Relaxed crystal structures

AgIn2AsS2 (I-4m2), relaxed in HSE06:
{"group": "I-4m2", "cell": {"a": 4.167, "c": 17.992}, "sites": [["Ag", "2a", 0, 0, 0], ["In", "4e", 0, 0, 0.3369], ["As", "2c", 0, 0.5, 0.25], ["S", "4f", 0, 0.5, 0.5847]]}

Ag2InBS4 (I-4), relaxed in HSE06:
{"group": "I-4", "cell": {"a": 5.665, "c": 10.112}, "sites": [["Ag", "2a", 0, 0, 0], ["Ag", "2c", 0, 0.5, 0.25], ["In", "2b", 0, 0, 0.5], ["B", "2d", 0, 0.5, 0.75], ["S", "8g", 0.1966, 0.2953, 0.6435]]}

Cu2InAlSe2S2 (P1), relaxed in HSE06:
{"group": "P1", "cell": {"a": 5.586, "b": 5.592, "c": 6.794, "alpha": 114.36, "beta": 113.86, "gamma": 89.99}, "sites": [["Cu", "1a", 0, 0, 0], ["Cu", "1a", 0.2806, 0.7785, 0.4998], ["In", "1a", 0.7442, 0.2782, 0.4997], ["Al", "1a", 0.5018, 0.5414, 0.9995], ["Se", "1a", 0.1513, 0.1505, 0.7639], ["Se", "1a", 0.8822, 0.4145, 0.2357], ["S", "1a", 0.3693, 0.8812, 0.2353], ["S", "1a", 0.6173, 0.6627, 0.7634]]}

Cu2In2SeS3 (C2), relaxed in HSE06:
{"group": "C2", "cell": {"a": 12.634, "b": 5.62, "c": 5.62, "beta": 116.44}, "sites": [["Cu", "4c", 0.1322, 0, 0.3977], ["In", "4c", 0.1261, 0.4819, 0.8719], ["Se", "2a", 0, 0.7673, 0], ["S", "2b", 0, 0.2165, 0.5], ["S", "4c", 0.2501, 0.7366, 0.7323]]}

AgMg2InTe4 (I-42m), relaxed in HSE06:
{"group": "I-42m", "cell": {"a": 6.521, "c": 12.798}, "sites": [["Ag", "2a", 0, 0, 0], ["Mg", "4d", 0, 0.5, 0.25], ["In", "2b", 0, 0, 0.5], ["Te", "8i", 0.2512, 0.2512, 0.1261]]}
